Relaxed structures from a DFT study of gaseous Zr(NEtMe)4; name: tetrakis(ethylmethylamido)zirconium (TEMAZ)

They can include metastable forms and fragments. An ion may have rearranged or come apart. Learned potentials proposed many of the starting structures.

The neutral form of Zr(NEtMe)4 (12 C, 32 H, 4 N and 1 Zr atoms, singlet), relaxed in ωB97X-D3(BJ):
49
pbc="F F F"
Zr -0.191 0.039 0.034
C -2.555 0.843 2.049
C -2.218 -0.622 2.309
N -1.168 -1.113 1.435
C -0.805 -2.483 1.741
H -3.401 1.167 2.674
H -1.698 1.497 2.27
H -2.841 1.01 0.996
H -3.133 -1.238 2.183
H -1.919 -0.74 3.373
H -1.665 -3.173 1.629
H -0.004 -2.834 1.072
H -0.435 -2.589 2.781
C 3.78 -1.537 -0.025
C 2.827 -0.599 -0.771
N 1.43 -0.986 -0.697
C 1.11 -2.216 -1.396
H 3.77 -2.551 -0.454
H 4.816 -1.165 -0.078
H 3.494 -1.618 1.036
H 2.921 0.42 -0.358
H 3.145 -0.531 -1.832
H 1.529 -3.118 -0.909
H 0.014 -2.358 -1.439
H 1.473 -2.204 -2.443
C 1.561 0.752 2.592
C 1.191 2.076 1.929
N 0.433 1.889 0.706
C 0.009 3.152 0.137
H 0.662 0.191 2.894
H 2.144 0.111 1.911
H 2.173 0.92 3.49
H 0.611 2.69 2.65
H 2.116 2.653 1.719
H -0.628 3.727 0.842
H -0.581 2.992 -0.778
H 0.87 3.799 -0.124
C -0.694 0.109 -3.914
C -0.849 0.976 -2.663
N -1.479 0.314 -1.53
C -2.862 -0.055 -1.73
H -0.164 0.66 -4.708
H -0.12 -0.801 -3.68
H -1.671 -0.198 -4.318
H -1.404 1.902 -2.922
H 0.16 1.314 -2.352
H -3.268 -0.496 -0.806
H -3.487 0.824 -1.991
H -2.998 -0.804 -2.533

The cation of Zr(NEtMe)4 (12 C, 32 H, 4 N and 1 Zr atoms, charge +1, doublet), relaxed in ωB97X-D3(BJ):
49
pbc="F F F"
Zr -0.26 -0.063 -0.337
C -1.833 0.266 3.221
C -2.134 -0.072 1.763
N -1.205 -1.026 1.154
C -1.229 -2.351 1.748
H -0.802 0.638 3.332
H -2.525 1.039 3.59
H -1.948 -0.614 3.872
H -2.101 0.872 1.175
H -3.174 -0.436 1.664
H -0.826 -2.354 2.776
H -2.26 -2.745 1.789
H -0.63 -3.05 1.148
C 1.37 -3.576 -0.832
C 1.665 -2.121 -0.475
N 1.079 -1.133 -1.382
C 1.606 -1.179 -2.735
H 0.286 -3.741 -0.94
H 1.852 -3.861 -1.778
H 1.751 -4.252 -0.05
H 1.28 -1.926 0.551
H 2.76 -1.965 -0.407
H 2.708 -1.094 -2.734
H 1.201 -0.351 -3.332
H 1.339 -2.117 -3.25
C -0.884 1.502 -3.861
C -0.53 1.816 -2.41
N -1.398 1.19 -1.411
C -2.779 1.639 -1.441
H -1.851 1.945 -4.14
H -0.949 0.415 -4.022
H -0.124 1.914 -4.543
H 0.517 1.483 -2.219
H -0.511 2.912 -2.252
H -3.353 1.161 -0.635
H -3.274 1.379 -2.392
H -2.846 2.735 -1.314
C 2.206 0.285 2.696
C 2.346 1.007 1.347
N 1.039 1.381 0.845
C 0.595 2.704 1.197
H 1.773 0.948 3.46
H 1.565 -0.605 2.606
H 3.201 -0.031 3.04
H 2.813 0.334 0.612
H 2.98 1.902 1.459
H 0.771 2.905 2.269
H 1.192 3.443 0.63
H -0.466 2.844 0.951

The anion of Zr(NEtMe)4 (12 C, 32 H, 4 N and 1 Zr atoms, charge -1, doublet), relaxed in ωB97X-D3(BJ):
49
pbc="F F F"
Zr -0.205 0.161 0.14
C -1.771 1.378 2.802
C -1.336 -0.043 3.151
N -0.612 -0.672 2.076
C -0.081 -1.947 2.488
H -2.33 1.842 3.633
H -0.892 2.004 2.578
H -2.415 1.381 1.906
H -2.237 -0.639 3.441
H -0.71 0.001 4.076
H -0.879 -2.668 2.788
H 0.488 -2.41 1.666
H 0.603 -1.866 3.367
C 2.289 -3.1 -1.196
C 1.402 -1.968 -1.74
N 0.283 -1.629 -0.904
C -0.783 -2.6 -0.936
H 1.717 -4.034 -1.074
H 3.137 -3.311 -1.874
H 2.693 -2.823 -0.208
H 2.028 -1.064 -1.864
H 1.067 -2.253 -2.768
H -0.527 -3.581 -0.475
H -1.657 -2.219 -0.372
H -1.138 -2.815 -1.971
C 2.894 0.371 1.333
C 2.44 1.793 1.013
N 1.098 1.829 0.493
C 0.648 3.184 0.303
H 2.224 -0.087 2.079
H 2.865 -0.26 0.429
H 3.923 0.358 1.733
H 2.522 2.407 1.944
H 3.167 2.255 0.299
H 0.66 3.782 1.246
H -0.385 3.194 -0.084
H 1.28 3.748 -0.424
C -1.136 0.469 -3.619
C -0.899 1.407 -2.426
N -1.589 1.038 -1.21
C -3.015 1.177 -1.279
H -0.529 0.769 -4.492
H -0.862 -0.559 -3.334
H -2.194 0.469 -3.932
H -1.142 2.454 -2.729
H 0.192 1.416 -2.215
H -3.461 0.934 -0.299
H -3.331 2.217 -1.535
H -3.506 0.511 -2.025
